Relaxed surfaces of PSe (P21/c)

Miller indices refer to the conventional cell with roughly a = 11.6 Å, b = 7.4 Å, c = 12.0 Å, beta = 115.8°. A slab's termination, or an adsorbate's site, needn't be the most stable one. Unless it was free, the lattice is the bulk crystal's, which may come from another functional.

A (001) slab (16 P and 16 Se atoms), relaxed in r2SCAN+rVV10:
32
Lattice="7.3284 0 0 0 11.145 0 0 0 23.1262" pbc="T T F"
P 1.19 9.576 6.883
Se 6.787 11.028 7.01
Se 5.443 3.287 7.559
P 3.795 4.764 8.1
Se 0.513 7.825 8.134
P 2.521 10.638 8.27
Se 4.101 8.989 8.355
P 2.427 3.219 8.866
P 5.73 10.477 8.969
P 6.546 2.936 9.531
Se 0.788 4.597 9.675
P 7.073 9.01 9.9
Se 4.587 5.738 9.972
Se 1.407 10.529 10.268
Se 3.479 2.429 10.733
P 5.231 3.842 11.039
P 2.097 7.303 12.087
Se 3.849 8.716 12.393
Se 5.922 0.616 12.858
P 0.255 2.135 13.226
Se 2.741 5.407 13.154
Se 6.54 6.548 13.451
P 0.782 8.209 13.595
P 1.598 0.668 14.157
P 4.901 7.926 14.26
Se 3.227 2.156 14.772
P 4.807 0.507 14.857
Se 6.815 3.32 14.993
P 3.534 6.381 15.026
Se 1.885 7.858 15.567
Se 0.541 0.117 16.116
P 6.138 1.569 16.243

A (10-6) slab (96 P and 96 Se atoms), relaxed in r2SCAN+rVV10:
192
Lattice="7.3284 0 0 0 62.7956 0 0 0 26.4229" pbc="T T F"
Se 0.918 30.656 6.844
Se 2.746 62.053 6.844
Se 2.418 27.315 6.902
Se 1.246 58.713 6.902
P 4.403 0.806 7.042
P 4.144 25.853 7.031
P 6.59 32.204 7.042
P 6.848 57.251 7.031
P 5.217 30.887 8.138
P 5.776 62.285 8.138
P 5.483 27.144 8.2
P 5.509 58.542 8.2
Se 0.072 1.034 8.584
Se 3.461 24.361 8.576
Se 7.062 25.535 8.585
Se 3.592 32.432 8.584
Se 0.203 55.758 8.576
Se 3.931 56.933 8.585
Se 3.618 2.179 8.65
Se 0.046 33.577 8.65
Se 3.137 16.367 8.76
Se 1.584 19.775 8.78
P 2.033 30.776 8.834
Se 0.527 47.765 8.76
Se 2.081 51.172 8.78
P 1.631 62.174 8.834
P 4.866 14.903 8.855
P 1.355 27.118 8.922
P 6.127 46.301 8.855
P 2.309 58.516 8.922
P 7.234 21.286 9.059
P 3.758 52.684 9.059
P 6.208 16.168 10.048
P 4.785 47.566 10.048
P 2.955 0.583 10.108
P 5.885 19.885 10.088
P 2.706 25.849 10.102
Se 6.278 30.536 10.13
P 0.709 31.981 10.108
P 5.108 51.283 10.088
P 0.958 57.247 10.102
Se 4.714 61.934 10.13
Se 4.371 27.402 10.188
Se 6.622 58.8 10.188
Se 4.188 13.379 10.371
Se 0.454 14.55 10.409
Se 6.805 44.777 10.371
Se 3.21 45.948 10.409
Se 2.385 8.807 10.633
Se 4.26 21.403 10.626
Se 1.279 40.205 10.633
Se 6.733 52.801 10.626
P 5.868 4.046 10.716
Se 4.097 5.456 10.655
Se 0.661 22.586 10.741
P 5.125 35.444 10.716
Se 6.895 36.854 10.655
Se 3.003 53.984 10.741
P 2.077 16.125 10.776
P 2.672 19.765 10.794
P 1.588 47.523 10.776
P 0.992 51.162 10.794
P 0.706 10.319 10.897
P 2.958 41.717 10.897
P 6.684 8.93 11.939
P 3.432 14.836 11.928
P 4.309 40.327 11.939
P 0.232 46.234 11.928
P 7.164 5.282 11.978
Se 5.093 16.392 12.04
P 3.828 36.68 11.978
Se 5.9 47.79 12.04
Se 6.952 19.439 12.057
P 1.349 20.918 12.115
Se 4.04 50.837 12.057
P 2.316 52.316 12.115
Se 5.224 2.443 12.182
Se 1.395 3.63 12.241
Se 5.769 33.841 12.182
Se 2.269 35.028 12.241
Se 5.061 10.455 12.461
P 5.18 24.5 12.466
Se 6.907 25.975 12.508
Se 1.306 29.065 12.462
Se 5.932 41.853 12.461
P 5.812 55.898 12.466
Se 4.085 57.372 12.508
Se 2.358 60.462 12.462
P 3.473 8.818 12.646
Se 1.459 11.635 12.569
P 0.191 40.216 12.646
Se 2.205 43.033 12.569
P 3.045 5.156 12.671
P 2.93 30.658 12.651
P 0.619 36.554 12.671
P 0.734 62.056 12.651
P 4.398 3.823 13.772
P 3.855 25.664 13.777
P 4.283 29.326 13.752
P 6.594 35.221 13.772
P 7.138 57.061 13.777
P 6.71 60.723 13.752
Se 0.421 8.507 13.915
Se 5.869 22.846 13.854
Se 3.243 39.905 13.915
Se 5.123 54.244 13.854
Se 6.023 5.417 13.961
P 2.148 9.981 13.957
Se 2.268 24.026 13.961
Se 4.97 36.815 13.961
P 1.516 41.379 13.957
Se 1.397 55.424 13.961
Se 1.56 0.641 14.241
Se 5.933 30.852 14.182
Se 2.104 32.038 14.241
Se 5.06 62.249 14.182
P 5.98 13.564 14.308
P 5.013 44.961 14.308
Se 0.376 15.043 14.366
Se 2.236 18.09 14.383
P 0.164 29.2 14.445
Se 3.288 46.44 14.366
Se 1.428 49.487 14.383
P 3.5 60.597 14.445
P 3.896 19.645 14.495
P 0.645 25.552 14.484
P 7.097 51.043 14.495
P 3.02 56.95 14.484
P 6.623 24.162 15.526
P 4.37 55.56 15.526
P 4.656 14.717 15.629
P 5.252 18.356 15.647
P 6.336 46.115 15.629
P 5.741 49.754 15.647
Se 6.667 11.895 15.682
P 1.46 30.435 15.707
Se 4.325 43.293 15.682
P 2.204 61.833 15.707
Se 3.068 13.078 15.797
Se 4.943 25.674 15.79
Se 3.231 29.025 15.768
Se 0.596 44.476 15.797
Se 6.05 57.072 15.79
Se 0.433 60.423 15.768
Se 6.874 19.932 16.014
Se 4.118 51.329 16.014
Se 3.14 21.102 16.052
Se 0.524 52.5 16.052
Se 2.957 7.079 16.234
Se 0.707 38.477 16.234
P 6.619 2.501 16.315
Se 1.05 3.945 16.293
P 4.622 8.632 16.321
P 1.444 14.597 16.335
P 4.373 33.898 16.315
Se 2.614 35.343 16.293
P 6.37 40.03 16.321
P 2.22 45.995 16.335
P 1.121 18.313 16.375
P 2.544 49.711 16.375
P 0.094 13.196 17.364
P 3.57 44.593 17.364
P 5.974 7.364 17.501
P 5.019 38.761 17.501
P 5.295 3.706 17.589
Se 5.745 14.707 17.642
P 2.463 19.579 17.568
P 5.698 35.104 17.589
Se 5.248 46.105 17.642
P 1.202 50.976 17.568
Se 4.191 18.114 17.663
Se 6.802 49.512 17.663
Se 7.283 0.904 17.772
Se 3.736 2.049 17.839
Se 0.267 8.946 17.838
Se 3.867 10.121 17.847
Se 3.71 32.302 17.772
Se 7.257 33.447 17.839
Se 3.398 40.344 17.838
Se 7.125 41.519 17.847
P 1.845 7.338 18.223
P 1.819 38.735 18.223
P 2.112 3.595 18.285
P 1.552 34.992 18.285
P 0.739 2.277 19.381
P 3.184 8.628 19.391
P 2.925 33.675 19.381
P 0.48 40.026 19.391
Se 4.91 7.166 19.521
Se 6.082 38.564 19.521
Se 6.41 3.826 19.579
Se 4.582 35.224 19.579

A (10-2) slab (32 P and 32 Se atoms), relaxed in r2SCAN+rVV10:
64
Lattice="7.3284 0 0 0 20.2 0 0 0 24.7451" pbc="T T F"
P 3.608 3.25 6.89
P 0.057 13.35 6.89
Se 1.95 1.74 7.285
Se 1.714 11.84 7.285
Se 2.826 5.128 7.865
Se 0.838 15.228 7.865
Se 6.606 4.036 8.232
Se 4.387 14.136 8.232
P 4.98 2.438 8.398
P 6.012 12.538 8.398
Se 3.405 8.84 8.54
Se 0.259 18.94 8.54
P 0.837 2.597 9.088
P 5.163 7.549 9.148
P 2.827 12.697 9.088
P 5.829 17.649 9.148
P 2.161 4.194 9.816
P 6.462 9.177 9.834
P 1.503 14.294 9.816
P 4.531 19.277 9.834
Se 3.922 2.87 10.377
Se 7.07 12.97 10.377
P 2.345 9.34 10.511
P 1.32 19.44 10.511
Se 0.703 7.759 10.706
Se 2.962 17.859 10.706
Se 4.501 6.641 11.116
Se 6.492 16.741 11.116
Se 5.332 10.064 11.62
Se 5.66 20.164 11.62
P 3.692 8.535 12.046
P 7.301 18.635 12.046
P 0.027 3.651 12.699
P 3.637 13.751 12.699
Se 1.668 2.122 13.126
Se 1.996 12.222 13.126
Se 0.837 5.545 13.629
Se 2.828 15.645 13.629
Se 4.367 4.427 14.039
Se 6.626 14.527 14.039
P 6.009 2.846 14.234
P 4.984 12.946 14.234
Se 0.258 9.316 14.369
Se 3.406 19.416 14.369
P 2.797 3.009 14.911
P 5.826 7.992 14.93
P 0.867 13.109 14.911
P 5.167 18.092 14.93
P 1.499 4.637 15.597
P 2.165 14.736 15.597
P 4.502 9.589 15.657
P 6.491 19.689 15.657
Se 7.069 3.346 16.205
Se 3.923 13.446 16.205
P 1.316 9.748 16.347
P 2.348 19.848 16.347
Se 2.941 8.15 16.513
Se 0.723 18.25 16.513
Se 6.49 7.058 16.88
Se 4.503 17.158 16.88
Se 5.379 0.346 17.46
Se 5.614 10.446 17.46
P 7.272 8.936 17.855
P 3.721 19.036 17.855

A (10-1) slab (32 P and 32 Se atoms), relaxed in r2SCAN+rVV10:
64
Lattice="7.3284 0 0 0 12.0531 0 0 0 32.6832" pbc="T T F"
Se 0.206 8.211 6.831
P 4.488 9.122 7.815
P 5.781 7.355 7.972
P 7.324 2.385 8.147
Se 0.773 4.504 8.065
P 1.26 9.581 8.334
Se 4.336 3.732 8.92
Se 5.615 10.741 8.972
Se 1.666 1.272 9.23
Se 2.912 8.286 9.247
P 5.961 2.435 9.87
Se 6.442 7.479 10.134
P 7.248 9.591 10.074
P 1.45 4.665 10.216
P 2.773 2.916 10.38
Se 7.024 3.79 11.369
Se 3.323 11.38 11.745
P 6.423 0.215 12.716
P 5.116 10.506 12.826
P 3.753 5.626 12.904
Se 2.925 7.73 12.875
P 2.288 0.65 13.295
Se 6.781 6.947 13.725
Se 5.278 1.811 13.89
Se 2.134 4.467 14.031
Se 0.631 11.38 14.161
P 5.13 5.636 14.618
P 3.666 0.631 15.009
Se 4.501 10.582 15.005
P 2.3 7.842 15.05
P 0.992 6.082 15.182
Se 4.084 6.967 16.153
Se 0.42 2.492 16.53
P 4.656 3.377 17.501
P 5.964 1.616 17.633
P 0.002 8.827 17.675
Se 0.837 10.93 17.678
P 1.465 3.823 18.065
Se 4.295 10.132 18.523
Se 5.798 4.992 18.652
Se 1.614 7.647 18.793
Se 3.116 2.512 18.959
P 5.952 8.808 19.388
Se 6.59 1.729 19.808
P 0.089 3.833 19.779
P 1.452 11.006 19.857
P 2.759 9.244 19.967
Se 6.987 10.132 20.939
Se 3.36 5.668 21.314
P 6.437 6.542 22.304
Se 2.778 1.979 22.549
P 5.115 4.794 22.467
P 3.583 11.921 22.609
P 2.297 7.023 22.813
Se 6.576 1.172 23.436
Se 5.33 8.187 23.453
Se 1.951 10.77 23.711
Se 0.672 5.727 23.763
P 4.924 11.93 24.35
P 3.66 7.074 24.536
Se 4.437 4.954 24.619
P 2.117 2.103 24.712
P 0.824 0.337 24.868
Se 3.87 1.247 25.853
